Relaxed point defects in InAlP2 (P-4m2)

Each is one defect in a periodic cell, named by the atoms that it adds and removes. Nearby atoms may have rearranged, and its site needn't be the most stable one. Unless it was free, the lattice is the bulk crystal's, which may come from another functional.

One interstitial Ar atom (Al12ArIn12P24), relaxed in r2SCAN:
49
Lattice="-4.0166 -8.0331 -5.6935 4.0166 -8.0331 5.6935 -8.0331 4.0166 5.6935" pbc="T T T"
Al -6.042 -6.042 -2.87
Al -2.011 -10.111 -2.776
Al -2.015 -5.966 -2.778
P -6.006 -8.042 -1.557
P -5.885 -4.012 -1.639
P -2.032 -12.1 -1.534
P -1.993 -3.975 -1.536
P -2.015 -8.036 -1.428
In -7.799 -4.009 -0.095
In -0.013 -12.046 -0.016
In -7.992 -8.041 0.008
In -3.973 -4.012 0.036
In -4.033 -8.03 0.054
Ar -10.036 -4.022 1.383
P -0.077 -14.028 1.521
P -0.001 -10.043 1.515
P -0.011 -6.012 1.541
P -4.023 -10.053 1.562
P -7.937 -6.072 1.57
P -4.004 -6.014 1.577
P -0.078 -2.063 1.551
P -7.947 -1.954 1.571
P -4.013 -1.999 1.562
Al -6.032 -10.058 2.839
Al -1.994 -10.019 2.81
Al -5.987 -6.045 2.885
Al -1.998 -6.018 2.856
Al -5.991 -1.976 2.878
Al -2.026 -2.036 2.867
P 1.868 -8.04 4.034
P -6.009 -12.058 4.083
P -2.028 -8.034 4.124
P -6.017 -4.008 4.146
P -6.02 -8.058 4.155
P -2.025 -4.029 4.165
P -5.995 0.023 4.162
In 3.811 -8.051 5.554
In -4.013 -8.024 5.7
In -0.049 -8.042 5.698
In -8.002 -4.003 5.715
In -4.03 -4.018 5.711
In -0.02 -4.025 5.711
In -8.012 -0.009 5.686
P -4.03 -6.024 7.247
P -0.016 -6.04 7.24
P -4.026 -2.01 7.249
Al -6.047 -6.045 8.495
Al -2.016 -6.024 8.527
Al -6.046 -1.997 8.499

One interstitial Ar atom (Al12ArIn12P24, charge +2), loosely relaxed in r2SCAN:
49
Lattice="-4.0166 -8.0331 -5.6935 4.0166 -8.0331 5.6935 -8.0331 4.0166 5.6935" pbc="T T T"
Ar -3.579 -7.329 -4.311
Al -6.097 -5.723 -2.724
Al -1.959 -5.682 -2.632
P -2.144 -12.063 -1.674
P -2.041 -7.966 -1.57
P -5.935 -7.907 -1.644
P -6.157 -3.886 -1.277
P -1.91 -3.819 -1.255
In -7.954 -8.008 -0.061
In -0.04 -8.285 -0.045
In -4.017 -8.035 0.022
In -4.039 -3.978 0.122
In -8.18 -3.998 0.175
P -4.003 -10.06 1.551
P -0.017 -6.365 1.635
P -8.039 -6.065 1.583
P -3.991 -6.037 1.564
P -0.002 -2.32 1.572
P -8.116 -1.962 1.671
P -4.052 -1.996 1.656
P -0.087 -10.441 1.847
P -0.041 -12.696 1.938
Al -6.025 -10.114 2.791
Al -10.05 -5.993 2.821
Al -5.999 -6.041 2.812
Al 2.01 -10.041 2.895
Al -2.035 -6.035 2.907
Al -6.07 -2.043 2.917
Al -2.014 -1.982 2.863
Al -2.146 -10.011 3.041
P -5.984 -12.145 4.085
P -5.91 -8.084 4.052
P 1.946 -8.033 4.131
P -2.027 -7.992 4.244
P -6.031 -4.1 4.173
P -2.009 -3.999 4.153
P -6.007 -0.034 4.173
In -8.081 2.974 5.095
In -8.052 -8.209 5.216
In -4.009 -4.046 5.704
In -0.021 -4.034 5.715
In 0.003 -8.078 5.761
In -4.03 -8.047 5.775
In -7.903 -0.36 5.827
P 0.068 -6.03 7.234
P -3.995 -1.999 7.195
P -4.022 -6.027 7.289
Al -1.932 -6.096 8.488
Al -5.986 -2.058 8.483

One interstitial Ar atom (Al12ArIn12P24, charge +1, atomic moments summing to 0.5 μB), loosely relaxed in r2SCAN:
49
Lattice="-4.0166 -8.0331 -5.6935 4.0166 -8.0331 5.6935 -8.0331 4.0166 5.6935" pbc="T T T"
Al -2.003 -9.99 -2.804
Al -6.165 -6.021 -2.69
Al -1.959 -5.787 -2.56
P -2.051 -12.027 -1.54
P -6.022 -8.069 -1.516
P -2.039 -7.955 -1.519
P -6.075 -3.972 -1.445
P -1.938 -3.795 -1.335
In -0.067 -11.991 0.009
In -8.022 -8.047 0.033
In -0.019 -8.009 0.002
In -4.022 -8.058 0.052
In 0.098 -4.13 0.146
In -8.052 -4.012 0.099
In -4.041 -4.033 0.091
Ar -10.991 -3.154 0.897
P -0.093 -9.985 1.539
P -4.05 -10.079 1.581
P -4.044 -6.064 1.606
P -0.025 -6.093 1.635
P -8.047 -6.047 1.599
P -0.004 -2.082 1.606
P -4.048 -2.03 1.615
P -8.078 -1.987 1.674
P -0.116 -13.209 2.253
Al -6.066 -10.12 2.849
Al 1.911 -10.03 2.772
Al -2.064 -10.041 2.889
Al -6.05 -6.089 2.904
Al -2.049 -6.048 2.907
Al 2.015 -5.989 2.855
Al -6.043 -2.054 2.904
Al -2.042 -2.038 2.876
P -5.898 -12.245 3.965
P 1.922 -8.038 4.06
P -6.071 -8.13 4.19
P -2.047 -8.055 4.19
P -6.042 -4.069 4.175
P -2.032 -4.037 4.175
P -6.012 -0.05 4.176
In -8.081 3.042 5.009
In -4.05 -8.086 5.735
In -0.005 -8.137 5.693
In -4.039 -4.048 5.722
In -0.025 -4.043 5.72
P 0.056 -6.113 7.176
P -4.048 -6.064 7.262
P -4.04 -2.031 7.257
Al -1.939 -6.185 8.411
